Relaxed surfaces of SiCo3 (Pmmm)

Miller indices refer to the conventional cell with roughly a = 3.9 Å, b = 5.5 Å, c = 23.5 Å. A slab's termination, or an adsorbate's site, needn't be the most stable one. Unless it was free, the lattice is the bulk crystal's, which may come from another functional.

A (001) slab (36 Co and 12 Si atoms, net moment 53 μB), relaxed in r2SCAN with the first 24 atoms held:
48
Lattice="3.8986 0 0 0 5.5929 0 0 0 35.6031" pbc="T T F"
Co 1.949 0 5.848
Si 1.949 2.796 5.828
Co 0 1.384 5.897
Co 0 4.209 5.897
Si 0 0 7.809
Co 1.949 1.406 7.813
Co 0 2.796 7.763
Co 1.949 4.187 7.813
Si 1.949 2.796 9.718
Co 1.949 0 9.773
Co 0 1.399 9.769
Co 0 4.194 9.769
Si 0 0 11.712
Co 1.949 1.41 11.714
Co 0 2.796 11.71
Co 1.949 4.182 11.714
Co 1.949 0 13.657
Co 0 1.399 13.658
Si 1.949 2.796 13.696
Co 0 4.194 13.658
Si 0 0 15.621
Co 1.949 1.389 15.621
Co 0 2.796 15.621
Co 1.949 4.204 15.621
Co 1.949 0 17.581
Co 0 1.398 17.584
Si 1.949 2.796 17.551
Co 0 4.195 17.584
Si 0 0 19.536
Co 1.949 1.407 19.527
Co 0 2.796 19.537
Co 1.949 4.186 19.527
Co 1.949 0 21.473
Co 0 1.399 21.487
Si 1.949 2.796 21.502
Co 0 4.194 21.487
Si 0 0 23.447
Co 0 2.796 23.422
Co 1.949 1.378 23.452
Co 1.949 4.215 23.452
Si 1.949 2.796 25.336
Co 0 1.447 25.387
Co 0 4.146 25.387
Co 1.949 0 25.525
Co 0 0 27.271
Co 1.949 1.491 27.292
Co 1.949 4.102 27.292
Si 0 2.796 27.45

A (001) slab with N added as an adsorbate (72 Co, 1 N and 24 Si atoms, net moment 104.4 μB), relaxed in r2SCAN with the first 48 atoms held:
97
Lattice="3.8986 5.5929 0 -3.8986 5.5929 0 0 0 35.6031" pbc="T T F"
Si -1.949 2.796 5.828
Si 1.949 2.796 5.828
Co -1.949 5.593 5.848
Co 1.949 5.593 5.848
Co 0 1.384 5.897
Co 0 4.209 5.897
Co 0 6.977 5.897
Co 0 9.802 5.897
Si 0 0 7.809
Co 0 2.796 7.763
Co -1.949 4.187 7.813
Co 1.949 4.187 7.813
Si 0 5.593 7.809
Co -1.949 6.999 7.813
Co 1.949 6.999 7.813
Co 0 8.389 7.763
Si -1.949 2.796 9.718
Si 1.949 2.796 9.718
Co 0 1.399 9.769
Co 0 4.194 9.769
Co -1.949 5.593 9.773
Co 1.949 5.593 9.773
Co 0 6.992 9.769
Co 0 9.787 9.769
Si 0 0 11.712
Co 0 2.796 11.71
Co -1.949 4.182 11.714
Co 1.949 4.182 11.714
Si 0 5.593 11.712
Co -1.949 7.003 11.714
Co 1.949 7.003 11.714
Co 0 8.389 11.71
Co 0 1.399 13.658
Si -1.949 2.796 13.696
Si 1.949 2.796 13.696
Co 0 4.194 13.658
Co -1.949 5.593 13.657
Co 1.949 5.593 13.657
Co 0 6.992 13.658
Co 0 9.787 13.658
Si 0 0 15.621
Co 0 2.796 15.621
Co -1.949 4.204 15.621
Co 1.949 4.204 15.621
Si 0 5.593 15.621
Co -1.949 6.982 15.621
Co 1.949 6.982 15.621
Co 0 8.389 15.621
Si 1.936 2.794 17.548
Si 1.936 8.392 17.548
Co -0.006 1.397 17.583
Co -0.004 4.196 17.583
Co -1.953 5.593 17.582
Co 1.945 5.593 17.583
Co -0.004 6.99 17.583
Co -0.006 9.789 17.583
Co -0.021 2.796 19.534
Co -1.969 4.185 19.526
Co 1.929 4.183 19.524
Si -0.022 5.593 19.541
Si 3.878 5.593 19.541
Co -1.969 7.001 19.526
Co 1.929 7.003 19.524
Co -0.021 8.39 19.534
Co -0.033 1.404 21.491
Si 1.93 2.787 21.503
Co -0.034 4.189 21.491
Co -1.983 5.593 21.47
Co 1.915 5.593 21.468
Co -0.034 6.997 21.491
Si 1.93 8.399 21.503
Co -0.033 9.782 21.491
Co -0.038 2.794 23.444
Co 1.912 4.201 23.437
Si -0.045 5.593 23.438
Si 3.869 5.593 23.439
Co 1.912 6.985 23.437
Co -0.038 8.392 23.444
Co -1.986 4.226 23.469
Co -1.986 6.96 23.469
Si 1.891 2.789 25.326
Si 1.891 8.397 25.326
Co -0.047 1.433 25.416
Co -0.05 4.155 25.415
Co 1.903 5.593 25.419
Co -0.05 7.031 25.415
Co -0.047 9.753 25.416
Co -1.995 5.593 25.569
Co 1.924 4.233 27.265
Co -0.099 5.593 27.348
Co 1.924 6.953 27.265
Co -1.972 3.843 27.363
Co -3.852 5.593 27.358
Co -1.972 7.342 27.363
Si -0.025 2.794 27.513
Si -0.025 8.391 27.513
N -1.976 5.593 27.646

A (001) slab with O added as an adsorbate (72 Co, 1 O and 24 Si atoms, net moment 107.1 μB), relaxed in r2SCAN with the first 48 atoms held:
97
Lattice="3.8986 5.5929 0 -3.8986 5.5929 0 0 0 35.6031" pbc="T T F"
Si -1.949 2.796 5.828
Si 1.949 2.796 5.828
Co -1.949 5.593 5.848
Co 1.949 5.593 5.848
Co 0 1.384 5.897
Co 0 4.209 5.897
Co 0 6.977 5.897
Co 0 9.802 5.897
Si 0 0 7.809
Co 0 2.796 7.763
Co -1.949 4.187 7.813
Co 1.949 4.187 7.813
Si 0 5.593 7.809
Co -1.949 6.999 7.813
Co 1.949 6.999 7.813
Co 0 8.389 7.763
Si -1.949 2.796 9.718
Si 1.949 2.796 9.718
Co 0 1.399 9.769
Co 0 4.194 9.769
Co -1.949 5.593 9.773
Co 1.949 5.593 9.773
Co 0 6.992 9.769
Co 0 9.787 9.769
Si 0 0 11.712
Co 0 2.796 11.71
Co -1.949 4.182 11.714
Co 1.949 4.182 11.714
Si 0 5.593 11.712
Co -1.949 7.003 11.714
Co 1.949 7.003 11.714
Co 0 8.389 11.71
Co 0 1.399 13.658
Si -1.949 2.796 13.696
Si 1.949 2.796 13.696
Co 0 4.194 13.658
Co -1.949 5.593 13.657
Co 1.949 5.593 13.657
Co 0 6.992 13.658
Co 0 9.787 13.658
Si 0 0 15.621
Co 0 2.796 15.621
Co -1.949 4.204 15.621
Co 1.949 4.204 15.621
Si 0 5.593 15.621
Co -1.949 6.982 15.621
Co 1.949 6.982 15.621
Co 0 8.389 15.621
Si 1.943 2.791 17.548
Si 1.943 8.395 17.548
Co -0.003 1.396 17.584
Co 0.003 4.197 17.584
Co -1.949 5.593 17.582
Co 1.95 5.593 17.582
Co 0.003 6.989 17.584
Co -0.003 9.79 17.584
Co -0.009 2.796 19.532
Co -1.957 4.183 19.525
Co 1.942 4.185 19.522
Si -0.013 5.593 19.544
Si 3.894 5.593 19.544
Co -1.957 7.003 19.525
Co 1.942 7.001 19.522
Co -0.009 8.39 19.532
Co -0.017 1.406 21.491
Si -1.95 2.802 21.5
Co -0.013 4.187 21.49
Co -1.964 5.593 21.474
Co 1.934 5.593 21.467
Co -0.013 6.999 21.49
Si -1.95 8.384 21.5
Co -0.017 9.78 21.491
Co -0.017 2.793 23.445
Co 1.936 4.209 23.446
Si -0.022 5.593 23.429
Si 3.894 5.593 23.432
Co 1.936 6.977 23.446
Co -0.017 8.393 23.445
Co -1.963 4.21 23.463
Co -1.963 6.976 23.463
Si 1.923 2.805 25.322
Si 1.923 8.38 25.322
Co -0.009 1.422 25.428
Co -0.021 4.171 25.423
Co 1.937 5.593 25.444
Co -0.021 7.015 25.423
Co -0.009 9.764 25.428
Co -1.964 5.593 25.486
Co 1.945 4.189 27.247
Co 1.945 6.997 27.247
Co -1.954 3.952 27.311
Co -1.954 7.234 27.311
Si -0.005 2.797 27.441
Co -3.772 5.593 27.392
Co -0.141 5.593 27.391
Si -0.005 8.389 27.441
O -1.957 5.593 28.274

A (001) slab (72 Co and 24 Si atoms, net moment 107.1 μB), relaxed in r2SCAN with the first 48 atoms held:
96
Lattice="3.8986 5.5929 0 -3.8986 5.5929 0 0 0 35.6031" pbc="T T F"
Si 0 2.796 5.661
Si 0 8.389 5.661
Co 0 0 5.835
Co -1.949 4.101 5.816
Co 1.949 4.101 5.816
Co 0 5.593 5.835
Co -1.949 7.085 5.816
Co 1.949 7.085 5.816
Co -1.949 5.593 7.578
Co 1.949 5.593 7.578
Co 0 1.445 7.722
Co 0 4.148 7.722
Co 0 7.038 7.722
Co 0 9.741 7.722
Si -1.949 2.796 7.772
Si 1.949 2.796 7.772
Si 0 0 9.675
Co 0 2.796 9.684
Co -1.949 4.222 9.652
Co 1.949 4.222 9.652
Si 0 5.593 9.675
Co -1.949 6.964 9.652
Co 1.949 6.964 9.652
Co 0 8.389 9.684
Co 0 1.399 11.631
Si -1.949 2.796 11.579
Si 1.949 2.796 11.579
Co 0 4.194 11.631
Co -1.949 5.593 11.634
Co 1.949 5.593 11.634
Co 0 6.992 11.631
Co 0 9.787 11.631
Si 0 0 13.574
Co 0 2.796 13.572
Co -1.949 4.182 13.576
Co 1.949 4.182 13.576
Si 0 5.593 13.574
Co -1.949 7.003 13.576
Co 1.949 7.003 13.576
Co 0 8.389 13.572
Co 0 1.399 15.519
Co 0 4.194 15.519
Co -1.949 5.593 15.518
Co 1.949 5.593 15.518
Co 0 6.992 15.519
Co 0 9.787 15.519
Si -1.949 2.796 15.558
Si 1.949 2.796 15.558
Co -0.001 2.796 17.484
Co -1.95 4.201 17.479
Co 1.95 4.203 17.486
Si -3.896 5.592 17.481
Si -0.006 5.592 17.48
Co -1.949 6.983 17.479
Co 1.949 6.981 17.486
Co -0.001 8.388 17.485
Co -0.007 1.394 19.446
Si -1.943 2.814 19.417
Co 0.006 4.196 19.447
Co -1.95 5.592 19.443
Co 1.949 5.591 19.437
Co 0.006 6.986 19.448
Si -1.944 8.368 19.417
Co -0.007 9.788 19.447
Co 0.005 2.795 21.396
Co -1.945 4.19 21.401
Co 1.954 4.188 21.383
Si 0.009 5.591 21.404
Co -1.944 6.99 21.402
Co 1.953 6.992 21.383
Co 0.006 8.386 21.399
Si 0.001 11.182 21.403
Co -1.942 5.589 23.341
Co 1.956 5.589 23.341
Si 1.95 8.362 23.345
Co 0.018 1.398 23.354
Si 1.944 2.818 23.351
Co -0.003 4.19 23.354
Co -0.004 6.992 23.36
Co 0.017 9.781 23.36
Si -0.007 0.015 25.318
Co -0.001 2.794 25.33
Co -1.952 4.189 25.282
Co 1.961 4.178 25.29
Si 0.017 5.569 25.319
Co -1.937 6.988 25.279
Co 1.947 7 25.29
Co 0.004 8.387 25.351
Co 0.004 1.388 27.216
Co 0.004 4.196 27.216
Co 0.005 6.982 27.21
Co 0.004 9.789 27.211
Si -1.934 2.793 27.28
Co -1.946 5.589 27.273
Co 1.953 5.59 27.269
Si -1.952 8.383 27.286

A (001) slab (72 Co and 24 Si atoms, net moment 107.3 μB), relaxed in r2SCAN with the first 48 atoms held:
96
Lattice="3.8986 5.5929 0 -3.8986 5.5929 0 0 0 35.6031" pbc="T T F"
Si -1.949 2.796 5.828
Si 1.949 2.796 5.828
Co -1.949 5.593 5.848
Co 1.949 5.593 5.848
Co 0 1.384 5.897
Co 0 4.209 5.897
Co 0 6.977 5.897
Co 0 9.802 5.897
Si 0 0 7.809
Co 0 2.796 7.763
Co -1.949 4.187 7.813
Co 1.949 4.187 7.813
Si 0 5.593 7.809
Co -1.949 6.999 7.813
Co 1.949 6.999 7.813
Co 0 8.389 7.763
Si -1.949 2.796 9.718
Si 1.949 2.796 9.718
Co 0 1.399 9.769
Co 0 4.194 9.769
Co -1.949 5.593 9.773
Co 1.949 5.593 9.773
Co 0 6.992 9.769
Co 0 9.787 9.769
Si 0 0 11.712
Co 0 2.796 11.71
Co -1.949 4.182 11.714
Co 1.949 4.182 11.714
Si 0 5.593 11.712
Co -1.949 7.003 11.714
Co 1.949 7.003 11.714
Co 0 8.389 11.71
Co 0 1.399 13.658
Si -1.949 2.796 13.696
Si 1.949 2.796 13.696
Co 0 4.194 13.658
Co -1.949 5.593 13.657
Co 1.949 5.593 13.657
Co 0 6.992 13.658
Co 0 9.787 13.658
Si 0 0 15.621
Co 0 2.796 15.621
Co -1.949 4.204 15.621
Co 1.949 4.204 15.621
Si 0 5.593 15.621
Co -1.949 6.982 15.621
Co 1.949 6.982 15.621
Co 0 8.389 15.621
Co -0.004 1.396 17.583
Si -1.956 2.808 17.551
Co 0.006 4.197 17.583
Co -1.947 5.593 17.583
Co 1.953 5.593 17.581
Co 0.006 6.989 17.583
Si -1.956 8.378 17.551
Co -0.004 9.79 17.583
Co -0.009 2.796 19.534
Co -1.956 4.184 19.529
Co 1.942 4.186 19.524
Si -0.012 5.593 19.542
Si 3.895 5.593 19.543
Co -1.956 7.002 19.529
Co 1.942 7 19.524
Co -0.009 8.39 19.534
Co -0.016 1.402 21.489
Si -1.95 2.801 21.506
Co -0.013 4.191 21.488
Co -1.964 5.593 21.476
Co 1.933 5.593 21.47
Co -0.013 6.995 21.488
Si -1.95 8.385 21.506
Co -0.016 9.784 21.489
Co -0.017 2.793 23.43
Si -0.026 5.593 23.44
Si 3.897 5.593 23.441
Co -0.017 8.393 23.43
Co -1.963 4.215 23.462
Co 1.934 4.213 23.453
Co -1.963 6.971 23.462
Co 1.934 6.973 23.453
Si 1.923 2.792 25.336
Si 1.923 8.393 25.336
Co -0.025 1.435 25.401
Co -0.012 4.153 25.398
Co -0.012 7.033 25.398
Co -0.025 9.751 25.401
Co 1.929 5.593 25.471
Co -1.966 5.593 25.556
Co -1.952 4.055 27.299
Co 1.947 4.158 27.272
Co -3.847 5.593 27.314
Co -0.051 5.593 27.311
Co 1.947 7.028 27.272
Co -1.952 7.131 27.299
Si -0.004 2.796 27.452
Si -0.004 8.39 27.452

A (001) slab with O added as an adsorbate (72 Co, 1 O and 24 Si atoms, net moment 106.6 μB), relaxed in r2SCAN with the first 48 atoms held:
97
Lattice="3.8986 5.5929 0 -3.8986 5.5929 0 0 0 35.6031" pbc="T T F"
Si 0 2.796 5.661
Si 0 8.389 5.661
Co 0 0 5.835
Co -1.949 4.101 5.816
Co 1.949 4.101 5.816
Co 0 5.593 5.835
Co -1.949 7.085 5.816
Co 1.949 7.085 5.816
Co -1.949 5.593 7.578
Co 1.949 5.593 7.578
Co 0 1.445 7.722
Co 0 4.148 7.722
Co 0 7.038 7.722
Co 0 9.741 7.722
Si -1.949 2.796 7.772
Si 1.949 2.796 7.772
Si 0 0 9.675
Co 0 2.796 9.684
Co -1.949 4.222 9.652
Co 1.949 4.222 9.652
Si 0 5.593 9.675
Co -1.949 6.964 9.652
Co 1.949 6.964 9.652
Co 0 8.389 9.684
Co 0 1.399 11.631
Si -1.949 2.796 11.579
Si 1.949 2.796 11.579
Co 0 4.194 11.631
Co -1.949 5.593 11.634
Co 1.949 5.593 11.634
Co 0 6.992 11.631
Co 0 9.787 11.631
Si 0 0 13.574
Co 0 2.796 13.572
Co -1.949 4.182 13.576
Co 1.949 4.182 13.576
Si 0 5.593 13.574
Co -1.949 7.003 13.576
Co 1.949 7.003 13.576
Co 0 8.389 13.572
Co 0 1.399 15.519
Co 0 4.194 15.519
Co -1.949 5.593 15.518
Co 1.949 5.593 15.518
Co 0 6.992 15.519
Co 0 9.787 15.519
Si -1.949 2.796 15.558
Si 1.949 2.796 15.558
Si 0 0.001 17.46
Co 0.001 2.796 17.485
Co -1.949 4.201 17.489
Co 1.949 4.202 17.493
Si 0 5.594 17.46
Co -1.949 6.985 17.492
Co 1.949 6.986 17.49
Co -0.001 8.389 17.485
Co 0.002 1.391 19.441
Si -1.949 2.798 19.432
Si 1.949 2.798 19.436
Co 0.001 4.203 19.438
Co -1.949 5.591 19.438
Co 1.949 5.597 19.445
Co -0.002 6.984 19.441
Co -0.001 9.796 19.438
Co -0.001 2.8 21.387
Co -1.949 4.194 21.387
Co 1.949 4.2 21.395
Si -3.889 5.588 21.413
Si -0.009 5.588 21.413
Co -1.949 6.99 21.383
Co 1.949 6.995 21.391
Co 0.001 8.393 21.387
Co -0.006 1.404 23.345
Co -1.949 5.596 23.341
Co 1.949 5.604 23.334
Co 0.006 6.997 23.345
Si -1.949 8.379 23.334
Si -1.949 2.809 23.351
Co 0.005 4.184 23.364
Co -0.005 9.777 23.364
Co 0.003 2.779 25.348
Co -1.949 4.205 25.302
Co 1.949 4.197 25.256
Si -3.88 5.61 25.304
Si -0.018 5.61 25.304
Co -1.949 7.012 25.281
Co 1.949 6.985 25.294
Co -0.003 8.372 25.348
Si -1.949 2.81 27.249
Co 0.005 4.208 27.174
Co -0.005 9.801 27.174
Co 0.006 1.39 27.25
Si 1.949 2.957 27.305
Co 1.949 5.591 27.263
Co -0.006 6.983 27.25
Co -1.949 5.477 27.372
O -1.949 7.179 28.302

A (001) slab with O added as an adsorbate (72 Co, 1 O and 24 Si atoms, net moment 107.2 μB), relaxed in r2SCAN with the first 48 atoms held:
97
Lattice="3.8986 5.5929 0 -3.8986 5.5929 0 0 0 35.6031" pbc="T T F"
Si -1.949 2.796 5.828
Si 1.949 2.796 5.828
Co -1.949 5.593 5.848
Co 1.949 5.593 5.848
Co 0 1.384 5.897
Co 0 4.209 5.897
Co 0 6.977 5.897
Co 0 9.802 5.897
Si 0 0 7.809
Co 0 2.796 7.763
Co -1.949 4.187 7.813
Co 1.949 4.187 7.813
Si 0 5.593 7.809
Co -1.949 6.999 7.813
Co 1.949 6.999 7.813
Co 0 8.389 7.763
Si -1.949 2.796 9.718
Si 1.949 2.796 9.718
Co 0 1.399 9.769
Co 0 4.194 9.769
Co -1.949 5.593 9.773
Co 1.949 5.593 9.773
Co 0 6.992 9.769
Co 0 9.787 9.769
Si 0 0 11.712
Co 0 2.796 11.71
Co -1.949 4.182 11.714
Co 1.949 4.182 11.714
Si 0 5.593 11.712
Co -1.949 7.003 11.714
Co 1.949 7.003 11.714
Co 0 8.389 11.71
Co 0 1.399 13.658
Si -1.949 2.796 13.696
Si 1.949 2.796 13.696
Co 0 4.194 13.658
Co -1.949 5.593 13.657
Co 1.949 5.593 13.657
Co 0 6.992 13.658
Co 0 9.787 13.658
Si 0 0 15.621
Co 0 2.796 15.621
Co -1.949 4.204 15.621
Co 1.949 4.204 15.621
Si 0 5.593 15.621
Co -1.949 6.982 15.621
Co 1.949 6.982 15.621
Co 0 8.389 15.621
Si 1.942 2.793 17.549
Si 1.942 8.392 17.549
Co 0 1.397 17.582
Co 0.002 4.196 17.584
Co -1.947 5.593 17.582
Co 1.951 5.593 17.582
Co 0.002 6.99 17.584
Co 0 9.789 17.582
Co -0.01 2.794 19.534
Co -1.957 4.186 19.526
Co 1.94 4.183 19.524
Si -0.009 5.593 19.543
Si 3.888 5.593 19.54
Co -1.957 7 19.526
Co 1.94 7.003 19.524
Co -0.01 8.392 19.534
Co -0.015 1.398 21.49
Si -1.952 2.799 21.502
Si 1.947 2.794 21.502
Co -0.018 4.187 21.49
Co -1.966 5.593 21.474
Co 1.931 5.593 21.462
Co -0.018 6.999 21.49
Co -0.015 9.788 21.49
Co -0.014 2.777 23.436
Co 1.931 4.213 23.441
Si -0.02 5.593 23.437
Co 1.931 6.973 23.441
Co -0.014 8.408 23.436
Co -1.957 4.214 23.458
Si 3.892 5.593 23.458
Co -1.957 6.972 23.458
Si 1.916 2.812 25.322
Si 1.916 8.374 25.322
Co -0.031 1.417 25.437
Co -0.023 4.131 25.39
Co 1.894 5.593 25.446
Co -0.023 7.055 25.39
Co -0.031 9.769 25.437
Co -1.953 5.593 25.537
Co -1.987 4.03 27.254
Co -0.094 5.593 27.269
Co -1.987 7.156 27.254
Si -0.011 2.865 27.439
Co 1.935 4.153 27.357
Co -3.844 5.593 27.41
Co 1.935 7.033 27.357
Si -0.011 8.321 27.439
O 2.37 5.593 28.469
